Relaxed structures from a DFT study of the etch step (*O)Si(OH)3 + H2O(g) → *OH + Si(OH)4(g) (H2O breaking the last Si-O back bond; once the site has reacted with 2 H2O) on amorphous SiO2 with 4.1 OH per nm²

They can include metastable forms, forms that only their symmetry keeps from distorting, and reference structures, such as a clean host or a free molecule. Many lattices were held, and may come from another functional. Learned potentials proposed many of the starting structures, and made any amorphous part.

A slab (18 H, 63 O and 29 Si atoms), relaxed in r2SCAN+rVV10 with the first 34 atoms held:
110
Lattice="12.0481 0 0 -0.1842 12.0409 0 0 0 27.5" pbc="T T F"
H 6.495 8.504 6
H 1.397 2.37 6.221
H 5.891 4.253 6.189
H 11.44 11.547 6.235
O 0.269 11.591 6.618
O 0.771 2.226 6.933
O 8.161 3.645 7.092
H 10.633 4.226 7.212
Si 6.606 3.958 7.436
Si 6.571 8.685 7.449
Si 0.771 0.764 7.654
O 7.192 10.182 7.743
H 2.94 4.14 7.884
Si 9.444 3.98 8.027
O 5.941 2.668 8.148
O 7.549 7.546 8.092
O 5.076 8.57 8.086
O 2.237 0.405 8.21
O 6.488 5.182 8.481
O 9.145 0.083 8.704
O 11.695 0.874 8.784
O 9.067 5.368 8.81
O 3.884 10.753 8.875
O 9.703 2.679 8.951
Si 7.654 6.183 8.968
Si 7.948 10.878 9
Si 3.326 0.06 9.347
Si 10.2 1.178 9.301
Si 4.285 9.267 9.312
O 8.806 9.659 9.647
O 2.968 8.441 9.835
O 6.863 11.426 10.101
O 5.329 9.28 10.562
O 2.308 11.819 10.685
Si 2.967 4.294 9.34
O 2.869 5.881 9.531
O 4.453 1.177 9.65
Si 5.331 2.533 9.652
O 4.364 3.777 9.967
O 1.791 3.544 10.162
O 7.353 6.473 10.523
Si 2.88 7.041 10.625
O 6.49 2.624 10.779
O 10.277 1.049 10.908
Si 9.182 9.508 11.223
O 11.65 3.207 11.423
O 1.523 6.99 11.478
O 4.243 6.985 11.517
O 10.644 10.046 11.569
O 8.965 3.182 11.722
Si 1.2 3.296 11.655
Si 7.063 11.499 11.714
O 9.05 7.982 11.791
Si 10.367 2.357 11.874
Si 5.029 8.365 11.896
Si 7.532 2.456 12.001
Si 7.704 7.047 11.977
Si 1.986 0.266 12.145
O 7.883 0.879 12.092
O 8.117 10.342 12.099
O 1.85 1.901 12.23
H 10.742 6.727 12.242
O 11.282 5.953 12.444
O 6.463 7.947 12.53
O 0.359 11.682 12.473
O 1.447 4.6 12.629
Si 0.832 6.13 12.673
O 5.796 11.306 12.698
O 4.018 9.19 12.821
Si 11.294 10.632 12.944
O 8.1 5.924 13.036
O 2.814 11.618 13.206
O 10.62 1.956 13.41
O 6.984 2.874 13.461
O 11.828 9.309 13.708
H 9.158 8.441 13.891
Si 3.336 10.221 13.863
O 10.216 11.429 13.862
O 1.112 6.999 14.017
H 10 4.154 14.107
Si 5.811 11.403 14.345
H 8.3 9.756 14.433
Si 10.125 0.859 14.504
Si 8.378 5.581 14.614
Si 0.856 8.497 14.634
O 8.992 9.031 14.642
O 2.2 9.393 14.616
O 9.257 4.223 14.715
O 6.011 0.878 14.84
O 8.583 1.161 14.849
O 7.132 10.609 14.845
Si 7.186 2.005 14.851
O 4.489 10.67 14.901
O 9.145 6.791 15.339
O 6.954 5.334 15.368
O 11.027 0.933 15.846
H 7.459 10.585 15.787
H 6.742 6.117 15.921
H 6.909 3.83 16.053
O 7.013 2.862 16.182
Si 8.742 8.198 16.229
O 0.43 8.389 16.168
H 10.855 1.667 16.441
O 7.189 7.684 16.541
H 11.565 8.376 16.506
O 8.409 9.776 16.862
H 6.676 8.31 17.058
H 10.33 7.08 17.265
O 10.024 7.995 17.277
H 9.142 10.189 17.326

A slab (18 H, 63 O and 29 Si atoms), relaxed in r2SCAN+rVV10 with the first 34 atoms held:
110
Lattice="12.0481 0 0 -0.1842 12.0409 0 0 0 27.5" pbc="T T F"
H 6.495 8.504 6
H 1.397 2.37 6.221
H 5.891 4.253 6.189
H 11.44 11.547 6.235
O 0.269 11.591 6.618
O 0.771 2.226 6.933
O 8.161 3.645 7.092
H 10.633 4.226 7.212
Si 6.606 3.958 7.436
Si 6.571 8.685 7.449
Si 0.771 0.764 7.654
O 7.192 10.182 7.743
H 2.94 4.14 7.884
Si 9.444 3.98 8.027
O 5.941 2.668 8.148
O 7.549 7.546 8.092
O 5.076 8.57 8.086
O 2.237 0.405 8.21
O 6.488 5.182 8.481
O 9.145 0.083 8.704
O 11.695 0.874 8.784
O 9.067 5.368 8.81
O 3.884 10.753 8.875
O 9.703 2.679 8.951
Si 7.654 6.183 8.968
Si 7.948 10.878 9
Si 3.326 0.06 9.347
Si 10.2 1.178 9.301
Si 4.285 9.267 9.312
O 8.806 9.659 9.647
O 2.968 8.441 9.835
O 6.863 11.426 10.101
O 5.329 9.28 10.562
O 2.308 11.819 10.685
Si 2.982 4.288 9.334
O 2.887 5.874 9.524
Si 5.335 2.528 9.645
O 4.454 1.175 9.655
O 4.373 3.772 9.975
O 1.806 3.514 10.135
O 7.318 6.447 10.522
Si 2.884 7.037 10.614
O 6.521 2.617 10.74
O 10.3 1.056 10.91
Si 9.157 9.475 11.233
O 11.69 3.21 11.441
O 1.521 6.981 11.449
O 4.23 6.992 11.528
Si 1.244 3.292 11.642
O 10.62 10.027 11.584
O 8.999 3.194 11.708
Si 7.072 11.509 11.717
O 9.01 7.958 11.75
Si 10.398 2.368 11.862
Si 5.034 8.363 11.897
Si 7.56 2.469 11.958
Si 7.695 7.03 11.975
Si 1.962 0.261 12.134
O 7.91 0.892 12.082
O 8.1 10.338 12.108
O 1.872 1.895 12.233
O 11.33 5.927 12.448
O 6.452 7.934 12.537
O 0.315 11.716 12.451
O 1.55 4.599 12.584
Si 0.864 6.105 12.645
O 5.802 11.375 12.722
O 4.042 9.204 12.841
Si 11.269 10.642 12.932
O 8.011 5.877 13.042
H 10.794 6.397 13.126
O 2.76 11.594 13.209
O 10.62 1.98 13.42
O 6.985 2.926 13.394
O 11.886 9.37 13.727
O 10.176 11.444 13.844
Si 3.351 10.235 13.869
O 1.154 7.007 13.983
H 9.968 3.856 14.06
Si 5.8 11.505 14.366
Si 10.083 0.872 14.481
Si 8.739 5.689 14.494
H 8.584 9.637 14.529
O 9.983 6.735 14.563
H 9.728 7.696 14.618
Si 0.903 8.497 14.575
O 9.323 4.191 14.691
O 2.254 9.382 14.68
O 8.552 1.239 14.842
Si 7.165 2.125 14.811
O 5.995 0.991 14.856
O 4.477 10.75 14.903
O 7.079 10.708 14.972
O 9.192 9.09 15.057
O 7.65 5.818 15.691
H 7.565 11.153 15.692
O 10.936 0.873 15.871
O 6.957 3.058 16.089
H 7.197 3.998 16.073
O 0.373 8.334 16.118
H 7.551 6.635 16.209
H 10.862 1.666 16.412
H 6.696 8.886 16.707
Si 8.9 9.166 16.679
H 1.015 8.593 16.785
H 10.887 8.216 16.953
O 7.481 8.428 17.028
H 9.545 11.306 17.006
O 8.757 10.75 17.092
O 10.046 8.346 17.434

A slab (18 H, 63 O and 29 Si atoms), relaxed in r2SCAN+rVV10 with the first 34 atoms held:
110
Lattice="12.0481 0 0 -0.1842 12.0409 0 0 0 27.5" pbc="T T F"
H 6.495 8.504 6
H 1.397 2.37 6.221
H 5.891 4.253 6.189
H 11.44 11.547 6.235
O 0.269 11.591 6.618
O 0.771 2.226 6.933
O 8.161 3.645 7.092
H 10.633 4.226 7.212
Si 6.606 3.958 7.436
Si 6.571 8.685 7.449
Si 0.771 0.764 7.654
O 7.192 10.182 7.743
H 2.94 4.14 7.884
Si 9.444 3.98 8.027
O 5.941 2.668 8.148
O 7.549 7.546 8.092
O 5.076 8.57 8.086
O 2.237 0.405 8.21
O 6.488 5.182 8.481
O 9.145 0.083 8.704
O 11.695 0.874 8.784
O 9.067 5.368 8.81
O 3.884 10.753 8.875
O 9.703 2.679 8.951
Si 7.654 6.183 8.968
Si 7.948 10.878 9
Si 3.326 0.06 9.347
Si 10.2 1.178 9.301
Si 4.285 9.267 9.312
O 8.806 9.659 9.647
O 2.968 8.441 9.835
O 6.863 11.426 10.101
O 5.329 9.28 10.562
O 2.308 11.819 10.685
Si 2.966 4.287 9.344
O 2.849 5.872 9.549
O 4.455 1.178 9.654
Si 5.339 2.532 9.658
O 4.366 3.777 9.969
O 1.795 3.526 10.169
O 7.308 6.471 10.512
Si 2.891 7.044 10.63
O 6.488 2.634 10.803
O 10.294 1.043 10.904
Si 9.2 9.483 11.213
O 11.663 3.201 11.47
O 1.549 7.002 11.516
O 4.256 6.986 11.514
O 10.68 10.008 11.506
O 8.992 3.166 11.733
Si 1.217 3.276 11.667
O 9.065 7.942 11.703
Si 7.085 11.469 11.72
Si 10.386 2.327 11.899
Si 7.7 7.078 11.944
Si 5.032 8.373 11.899
Si 7.559 2.437 11.999
Si 1.994 0.252 12.149
O 7.896 0.861 12.07
O 8.158 10.334 12.095
O 1.873 1.888 12.245
H 10.802 6.759 12.273
O 0.362 11.674 12.443
O 11.32 5.966 12.477
O 6.469 7.974 12.523
O 1.482 4.586 12.635
Si 0.883 6.114 12.694
O 4.003 9.177 12.828
O 5.856 11.27 12.756
Si 11.334 10.57 12.88
O 8.029 5.913 12.996
O 2.806 11.595 13.22
O 10.642 1.869 13.413
O 7.077 2.818 13.501
O -0.119 9.246 13.589
H 10.432 4.83 13.833
O 10.266 11.307 13.85
Si 3.342 10.209 13.887
O 1.161 6.943 14.071
Si 5.879 11.304 14.415
Si 10.229 0.743 14.507
Si 8.648 5.879 14.491
O 9.791 4.727 14.559
Si 0.884 8.468 14.603
O 2.215 9.378 14.672
O 8.656 0.983 14.827
Si 7.307 1.894 14.844
O 9.228 7.357 14.841
O 6.119 0.796 14.907
O 4.5 10.641 14.918
O 7.038 10.357 15.041
H 7.959 10.647 15.099
O 7.541 5.468 15.621
O 11.13 0.833 15.829
H 7.227 3.804 16.008
O 7.313 2.839 16.146
H 10.174 3.711 16.103
H 7.126 6.227 16.071
O 0.262 8.461 16.09
O 9.561 9.661 16.194
H 10.511 9.834 16.176
Si 9.082 8.124 16.289
H 6.999 8.809 16.301
H 10.927 1.624 16.382
H 11.853 7.712 16.492
O 7.503 8.077 16.698
O 10.143 3.156 16.902
H 9.201 2.932 16.968
O 10.007 7.328 17.373
H 9.782 6.429 17.631

A slab (18 H, 63 O and 29 Si atoms), relaxed in r2SCAN+rVV10 with the first 34 atoms held:
110
Lattice="12.0481 0 0 -0.1842 12.0409 0 0 0 27.5" pbc="T T F"
H 6.495 8.504 6
H 1.397 2.37 6.221
H 5.891 4.253 6.189
H 11.44 11.547 6.235
O 0.269 11.591 6.618
O 0.771 2.226 6.933
O 8.161 3.645 7.092
H 10.633 4.226 7.212
Si 6.606 3.958 7.436
Si 6.571 8.685 7.449
Si 0.771 0.764 7.654
O 7.192 10.182 7.743
H 2.94 4.14 7.884
Si 9.444 3.98 8.027
O 5.941 2.668 8.148
O 7.549 7.546 8.092
O 5.076 8.57 8.086
O 2.237 0.405 8.21
O 6.488 5.182 8.481
O 9.145 0.083 8.704
O 11.695 0.874 8.784
O 9.067 5.368 8.81
O 3.884 10.753 8.875
O 9.703 2.679 8.951
Si 7.654 6.183 8.968
Si 7.948 10.878 9
Si 3.326 0.06 9.347
Si 10.2 1.178 9.301
Si 4.285 9.267 9.312
O 8.806 9.659 9.647
O 2.968 8.441 9.835
O 6.863 11.426 10.101
O 5.329 9.28 10.562
O 2.308 11.819 10.685
Si 2.975 4.29 9.344
O 2.857 5.874 9.552
O 4.455 1.178 9.654
Si 5.343 2.53 9.66
O 4.375 3.778 9.97
O 1.805 3.528 10.168
O 7.293 6.484 10.502
Si 2.883 7.046 10.634
O 6.493 2.62 10.806
O 10.299 1.045 10.905
Si 9.197 9.478 11.214
O 11.666 3.213 11.446
O 1.532 6.998 11.507
O 4.242 6.993 11.527
O 10.675 10.007 11.516
O 8.993 3.164 11.736
Si 1.218 3.284 11.662
O 9.06 7.938 11.704
Si 7.087 11.471 11.72
Si 10.394 2.338 11.886
Si 7.694 7.073 11.937
Si 5.031 8.375 11.902
Si 7.562 2.431 12.006
Si 1.994 0.256 12.149
O 7.912 0.856 12.079
O 8.151 10.327 12.096
O 1.864 1.892 12.243
H 10.773 6.745 12.33
O 11.306 5.955 12.506
O 6.467 7.968 12.526
O 0.363 11.674 12.452
O 1.477 4.592 12.634
Si 0.867 6.118 12.696
O 4.01 9.191 12.831
O 5.858 11.283 12.757
Si 11.32 10.583 12.887
O 8.022 5.879 12.952
O 2.812 11.609 13.221
O 10.674 1.895 13.403
O 7.077 2.812 13.505
O 11.905 9.271 13.628
O 10.238 11.344 13.831
H 10.322 4.65 13.932
Si 3.35 10.223 13.887
O 1.16 6.964 14.062
Si 5.894 11.303 14.416
Si 10.229 0.786 14.489
Si 8.558 5.824 14.477
O 9.628 4.602 14.607
Si 0.886 8.481 14.61
O 2.214 9.397 14.665
O 9.203 7.268 14.84
O 6.15 0.788 14.925
O 8.681 1.031 14.873
Si 7.308 1.919 14.87
O 4.508 10.653 14.922
O 7.051 10.341 15.024
H 7.989 10.573 14.985
O 7.353 5.489 15.527
O 11.198 0.966 15.769
H 7.146 3.836 15.986
H 7.058 6.256 16.051
O 0.289 8.469 16.108
O 9.637 9.575 16.143
H 10.6 9.653 16.073
O 7.267 2.879 16.154
Si 9.126 8.043 16.295
H 7.06 8.792 16.325
H 9.942 4.321 16.482
H 11.842 7.742 16.516
H 10.868 0.746 16.642
O 7.552 8.057 16.733
O 10.068 7.245 17.339
O 9.837 4.557 17.419
H 9.945 6.269 17.462
H 9.031 4.098 17.684

A slab (18 H, 63 O and 29 Si atoms), relaxed in r2SCAN+rVV10 with the first 34 atoms held:
110
Lattice="12.0481 0 0 -0.1842 12.0409 0 0 0 27.5" pbc="T T F"
H 6.495 8.504 6
H 1.397 2.37 6.221
H 5.891 4.253 6.189
H 11.44 11.547 6.235
O 0.269 11.591 6.618
O 0.771 2.226 6.933
O 8.161 3.645 7.092
H 10.633 4.226 7.212
Si 6.606 3.958 7.436
Si 6.571 8.685 7.449
Si 0.771 0.764 7.654
O 7.192 10.182 7.743
H 2.94 4.14 7.884
Si 9.444 3.98 8.027
O 5.941 2.668 8.148
O 7.549 7.546 8.092
O 5.076 8.57 8.086
O 2.237 0.405 8.21
O 6.488 5.182 8.481
O 9.145 0.083 8.704
O 11.695 0.874 8.784
O 9.067 5.368 8.81
O 3.884 10.753 8.875
O 9.703 2.679 8.951
Si 7.654 6.183 8.968
Si 7.948 10.878 9
Si 3.326 0.06 9.347
Si 10.2 1.178 9.301
Si 4.285 9.267 9.312
O 8.806 9.659 9.647
O 2.968 8.441 9.835
O 6.863 11.426 10.101
O 5.329 9.28 10.562
O 2.308 11.819 10.685
Si 2.982 4.288 9.34
O 2.894 5.876 9.521
O 4.459 1.174 9.654
Si 5.346 2.527 9.66
O 4.375 3.77 9.974
O 1.805 3.537 10.164
O 7.328 6.463 10.521
Si 2.886 7.036 10.614
O 6.504 2.622 10.796
O 10.294 1.045 10.905
Si 9.193 9.493 11.217
O 1.512 6.961 11.445
O 11.672 3.202 11.452
O 4.236 6.989 11.524
O 10.665 10.034 11.525
O 8.999 3.17 11.741
Si 1.226 3.278 11.659
O 9.065 7.958 11.715
Si 7.077 11.486 11.711
Si 10.395 2.334 11.891
Si 5.026 8.37 11.899
Si 7.564 2.444 12.007
Si 7.709 7.078 11.956
O 7.905 0.865 12.085
O 8.139 10.339 12.1
Si 1.992 0.25 12.151
O 1.876 1.887 12.237
H 10.791 6.737 12.319
O 11.319 5.953 12.531
O 6.464 7.967 12.519
O 0.352 11.69 12.468
O 1.491 4.58 12.63
Si 0.887 6.107 12.674
O 5.82 11.301 12.709
O 4.003 9.18 12.833
Si 11.315 10.592 12.903
O 8.068 5.945 13.029
O 2.803 11.59 13.224
O 10.665 1.886 13.41
O 7.067 2.843 13.493
O -0.133 9.274 13.619
H 10.261 4.697 13.897
Si 3.346 10.209 13.896
O 10.219 11.33 13.857
O 1.243 6.975 14.002
Si 5.872 11.331 14.364
Si 10.2 0.779 14.497
Si 8.558 5.865 14.574
Si 0.893 8.464 14.584
H 7.988 10.54 14.591
O 9.672 4.679 14.669
O 2.216 9.39 14.689
O 8.657 1.072 14.848
O 6.114 0.809 14.871
Si 7.273 1.944 14.862
O 7.089 10.402 14.918
O 4.521 10.646 14.912
O 9.165 7.302 15.031
O 7.329 5.46 15.565
O 11.136 0.81 15.814
O 0.241 8.218 16.039
H 7.171 3.818 16.069
H 10.992 5.178 16.096
H 6.936 6.178 16.083
H 6.996 9.005 16.143
O 7.173 2.847 16.169
H 11.514 8.772 16.259
H 11.107 1.584 16.382
O 9.806 9.394 16.363
H 11.939 6.321 16.526
Si 8.921 8.005 16.501
O 7.334 8.284 16.703
O 11.434 5.564 16.869
H 9.718 10.035 17.075
H 10.153 6.466 17.554
O 9.376 7.061 17.71

A slab (18 H, 63 O and 29 Si atoms), relaxed in r2SCAN+rVV10 with the first 34 atoms held:
110
Lattice="12.0481 0 0 -0.1842 12.0409 0 0 0 27.5" pbc="T T F"
H 6.495 8.504 6
H 1.397 2.37 6.221
H 5.891 4.253 6.189
H 11.44 11.547 6.235
O 0.269 11.591 6.618
O 0.771 2.226 6.933
O 8.161 3.645 7.092
H 10.633 4.226 7.212
Si 6.606 3.958 7.436
Si 6.571 8.685 7.449
Si 0.771 0.764 7.654
O 7.192 10.182 7.743
H 2.94 4.14 7.884
Si 9.444 3.98 8.027
O 5.941 2.668 8.148
O 7.549 7.546 8.092
O 5.076 8.57 8.086
O 2.237 0.405 8.21
O 6.488 5.182 8.481
O 9.145 0.083 8.704
O 11.695 0.874 8.784
O 9.067 5.368 8.81
O 3.884 10.753 8.875
O 9.703 2.679 8.951
Si 7.654 6.183 8.968
Si 7.948 10.878 9
Si 3.326 0.06 9.347
Si 10.2 1.178 9.301
Si 4.285 9.267 9.312
O 8.806 9.659 9.647
O 2.968 8.441 9.835
O 6.863 11.426 10.101
O 5.329 9.28 10.562
O 2.308 11.819 10.685
Si 2.971 4.289 9.341
O 2.868 5.874 9.546
O 4.456 1.176 9.655
Si 5.34 2.531 9.658
O 4.365 3.772 9.971
O 1.791 3.531 10.154
O 7.316 6.468 10.515
Si 2.884 7.044 10.629
O 6.493 2.636 10.796
O 10.295 1.039 10.903
Si 9.192 9.481 11.215
O 11.656 3.206 11.445
O 1.522 6.998 11.481
O 4.236 6.997 11.533
O 10.675 10.006 11.513
Si 1.207 3.286 11.649
O 8.994 3.165 11.74
O 9.061 7.945 11.712
Si 7.082 11.477 11.724
Si 10.388 2.327 11.892
Si 5.033 8.376 11.903
Si 7.558 2.442 11.997
Si 7.705 7.064 11.956
Si 1.991 0.267 12.139
O 7.9 0.868 12.064
O 8.155 10.339 12.099
O 1.858 1.898 12.232
H 10.761 6.747 12.308
O 0.367 11.667 12.439
O 11.3 5.96 12.476
O 6.468 7.964 12.522
O 1.471 4.594 12.614
Si 0.857 6.116 12.668
O 4.018 9.2 12.837
O 5.857 11.295 12.769
Si 11.333 10.579 12.875
O 8.051 5.908 13.005
O 2.806 11.623 13.211
O 10.676 1.859 13.398
O 7.056 2.828 13.49
O 11.881 9.261 13.644
Si 3.343 10.24 13.875
O 10.279 11.318 13.867
H 10.364 4.607 13.951
O 1.168 6.961 14.028
Si 5.864 11.333 14.431
Si 10.227 0.774 14.514
Si 8.635 5.813 14.521
O 9.668 4.575 14.621
Si 0.895 8.463 14.584
O 2.2 9.412 14.65
O 8.654 1.011 14.806
Si 7.307 1.925 14.84
O 6.122 0.823 14.928
O 9.29 7.261 14.883
O 4.466 10.699 14.926
O 6.967 10.346 15.067
H 7.906 10.539 15.217
H 10.058 9.953 15.269
O 7.44 5.472 15.583
O 11.098 0.865 15.849
H 7.27 3.843 16.013
O 9.438 9.702 15.966
O 7.331 2.868 16.144
H 7.131 6.234 16.106
O 0.306 8.268 16.087
Si 9.077 8.139 16.257
H 6.973 8.775 16.264
H 10.688 1.398 16.577
O 7.501 8.073 16.682
H 0.37 9.028 16.674
H 8.888 2.588 17.168
H 10.805 7.253 17.286
O 9.889 7.476 17.485
O 9.722 2.339 17.611
H 9.456 1.948 18.449

A slab (14 H, 59 O and 28 Si atoms), relaxed in r2SCAN+rVV10 with the first 34 atoms held:
101
Lattice="12.0481 0 0 -0.1842 12.0409 0 0 0 27.5" pbc="T T F"
H 6.495 8.504 6
H 1.397 2.37 6.221
H 5.891 4.253 6.189
H 11.44 11.547 6.235
O 0.269 11.591 6.618
O 0.771 2.226 6.933
O 8.161 3.645 7.092
H 10.633 4.226 7.212
Si 6.606 3.958 7.436
Si 6.571 8.685 7.449
Si 0.771 0.764 7.654
O 7.192 10.182 7.743
H 2.94 4.14 7.884
Si 9.444 3.98 8.027
O 5.941 2.668 8.148
O 7.549 7.546 8.092
O 5.076 8.57 8.086
O 2.237 0.405 8.21
O 6.488 5.182 8.481
O 9.145 0.083 8.704
O 11.695 0.874 8.784
O 9.067 5.368 8.81
O 3.884 10.753 8.875
O 9.703 2.679 8.951
Si 7.654 6.183 8.968
Si 7.948 10.878 9
Si 3.326 0.06 9.347
Si 10.2 1.178 9.301
Si 4.285 9.267 9.312
O 8.806 9.659 9.647
O 2.968 8.441 9.835
O 6.863 11.426 10.101
O 5.329 9.28 10.562
O 2.308 11.819 10.685
Si 2.986 4.284 9.34
O 2.896 5.872 9.523
O 4.458 1.173 9.654
Si 5.349 2.523 9.659
O 4.379 3.767 9.976
O 1.808 3.532 10.162
O 7.331 6.444 10.528
Si 2.897 7.036 10.611
O 6.511 2.61 10.789
O 10.296 1.042 10.903
Si 9.185 9.485 11.216
O 1.529 6.972 11.448
O 11.676 3.198 11.454
O 4.244 6.989 11.521
O 10.651 10.041 11.523
O 9.002 3.162 11.745
Si 1.229 3.274 11.657
O 9.066 7.947 11.695
Si 7.072 11.481 11.714
Si 10.399 2.329 11.893
Si 5.033 8.37 11.901
Si 7.567 2.432 12.003
Si 7.717 7.064 11.962
Si 1.985 0.248 12.149
O 7.916 0.854 12.085
O 8.126 10.324 12.102
O 1.885 1.887 12.241
H 10.793 6.749 12.346
O 11.328 5.952 12.48
O 6.47 7.958 12.516
O 0.334 11.708 12.451
O 1.494 4.582 12.625
Si 0.888 6.108 12.657
O 5.818 11.309 12.72
O 4.013 9.171 12.849
Si 11.307 10.605 12.893
O 8.071 5.956 13.064
O 2.774 11.567 13.227
O 10.685 1.863 13.4
O 7.047 2.829 13.48
O -0.108 9.285 13.581
H 10.475 4.664 13.945
Si 3.355 10.206 13.906
O 10.222 11.32 13.875
O 1.22 6.976 13.997
H 7.931 10.338 14.432
Si 5.896 11.314 14.383
Si 10.204 0.779 14.504
Si 8.795 5.907 14.524
O 9.804 4.647 14.642
Si 0.892 8.478 14.555
O 9.483 7.372 14.684
O 2.234 9.367 14.718
O 6.137 0.796 14.905
O 8.677 1.126 14.865
Si 7.269 1.954 14.859
O 7.099 10.379 14.916
O 4.514 10.669 14.922
H 10.138 7.547 15.372
O 7.699 5.589 15.699
O 11.157 0.821 15.809
H 7.037 6.261 15.878
H 7.312 3.855 16.035
O 0.097 8.324 15.967
O 7.124 2.905 16.136
H 11.049 1.561 16.412
H 0.59 8.069 16.749

A slab (14 H, 59 O and 28 Si atoms), relaxed in r2SCAN+rVV10 with the first 34 atoms held:
101
Lattice="12.0481 0 0 -0.1842 12.0409 0 0 0 27.5" pbc="T T F"
H 6.495 8.504 6
H 1.397 2.37 6.221
H 5.891 4.253 6.189
H 11.44 11.547 6.235
O 0.269 11.591 6.618
O 0.771 2.226 6.933
O 8.161 3.645 7.092
H 10.633 4.226 7.212
Si 6.606 3.958 7.436
Si 6.571 8.685 7.449
Si 0.771 0.764 7.654
O 7.192 10.182 7.743
H 2.94 4.14 7.884
Si 9.444 3.98 8.027
O 5.941 2.668 8.148
O 7.549 7.546 8.092
O 5.076 8.57 8.086
O 2.237 0.405 8.21
O 6.488 5.182 8.481
O 9.145 0.083 8.704
O 11.695 0.874 8.784
O 9.067 5.368 8.81
O 3.884 10.753 8.875
O 9.703 2.679 8.951
Si 7.654 6.183 8.968
Si 7.948 10.878 9
Si 3.326 0.06 9.347
Si 10.2 1.178 9.301
Si 4.285 9.267 9.312
O 8.806 9.659 9.647
O 2.968 8.441 9.835
O 6.863 11.426 10.101
O 5.329 9.28 10.562
O 2.308 11.819 10.685
Si 2.985 4.284 9.34
O 2.894 5.872 9.527
O 4.459 1.172 9.654
Si 5.349 2.523 9.66
O 4.378 3.767 9.976
O 1.804 3.533 10.159
O 7.33 6.448 10.527
Si 2.894 7.037 10.614
O 6.511 2.611 10.79
O 10.292 1.039 10.903
Si 9.184 9.485 11.216
O 11.675 3.191 11.451
O 1.528 6.976 11.454
O 4.242 6.991 11.525
O 10.65 10.041 11.52
O 9.002 3.159 11.749
Si 1.228 3.275 11.654
O 9.063 7.949 11.702
Si 7.07 11.484 11.713
Si 10.398 2.323 11.894
Si 5.031 8.373 11.902
Si 7.565 2.432 12.007
Si 7.713 7.063 11.964
Si 1.983 0.255 12.145
O 7.914 0.855 12.086
O 8.123 10.323 12.105
O 1.893 1.894 12.239
H 10.776 6.74 12.331
O 0.324 11.731 12.431
O 11.315 5.945 12.456
O 6.468 7.96 12.519
O 1.486 4.584 12.62
Si 0.871 6.107 12.652
O 5.814 11.307 12.715
O 4.009 9.175 12.848
Si 11.314 10.614 12.881
O 8.065 5.953 13.062
O 2.759 11.566 13.23
O 10.688 1.859 13.402
O 7.044 2.829 13.483
O -0.075 9.309 13.567
H 10.448 4.598 13.936
Si 3.349 10.208 13.907
O 10.229 11.316 13.872
O 1.183 6.968 14
H 7.865 10.235 14.326
Si 5.894 11.315 14.379
Si 10.201 0.773 14.502
Si 8.788 5.875 14.521
O 9.774 4.596 14.628
Si 0.896 8.471 14.555
O 9.509 7.323 14.702
O 2.233 9.368 14.725
O 6.139 0.793 14.906
O 8.679 1.129 14.864
Si 7.27 1.953 14.863
O 7.107 10.387 14.9
O 4.509 10.677 14.919
H 10.207 7.444 15.36
O 7.683 5.567 15.687
O 11.154 0.805 15.81
H 7.035 6.25 15.881
H 7.3 3.853 16.041
O 0.154 8.225 15.984
O 7.124 2.9 16.141
H 11.064 1.556 16.401
H 0.071 8.984 16.568
